Relaxed structures: Fm-3m PbTe(100) on Fm-3m BaS(100)

1 cell of PbTe(100) on 1 of BaS(100), with [01-1] along [011]; the film is strained by −1.8% and −1.8% in the plane and +0.3% along its normal. The learned potential PET-MAD placed the film on the substrate, for up to three pairs of terminations. DFT then relaxed up to 6 Å on each side of the interface, with the rest of the substrate held and the rest of the film rigid, and the same atoms of each slab alone.

The interface (6 Ba, 7 Pb, 6 S and 7 Te atoms), relaxed in r2SCAN+rVV10:
26
Lattice="4.517 0 0 0 4.517 0 0 0 51.84" pbc="T T F"
Ba 2.262 2.259 6.546
S 0.002 0.002 6.552
Ba 0.004 0.004 9.686
S 2.26 2.264 9.678
S 0 0 12.895
Ba 2.259 2.259 12.895
Ba 0 0 16.089
S 2.259 2.259 16.089
Ba 2.259 2.252 19.288
S 0 4.511 19.274
S 2.258 2.247 22.488
Ba 4.516 4.505 22.454
Pb 2.261 2.236 25.638
Te 0.004 4.489 25.848
Te 2.264 2.225 28.96
Pb 0.006 4.484 29.048
Pb 2.264 2.22 32.246
Te 0.006 4.478 32.246
Te 2.264 2.22 35.51
Pb 0.006 4.478 35.51
Pb 2.264 2.22 38.775
Te 0.006 4.478 38.775
Te 2.267 2.214 42.043
Pb 0.01 4.476 42.164
Pb 2.255 2.233 45.127
Te 4.513 4.487 45.294

The strained slab of Fm-3m PbTe(100) alone (7 Pb and 7 Te atoms), relaxed in r2SCAN+rVV10:
14
Lattice="4.517 0 0 0 4.517 0 0 0 33.6" pbc="T T F"
Te 0.003 4.47 7.016
Pb 2.261 2.213 7.223
Pb 0.005 4.471 10.158
Te 2.263 2.213 10.287
Pb 2.264 2.21 13.542
Te 0.005 4.469 13.542
Te 2.264 2.21 16.807
Pb 0.005 4.469 16.807
Pb 2.264 2.21 20.071
Te 0.005 4.469 20.071
Te 2.266 2.205 23.339
Pb 0.01 4.467 23.46
Pb 2.255 2.224 26.424
Te 4.512 4.477 26.59
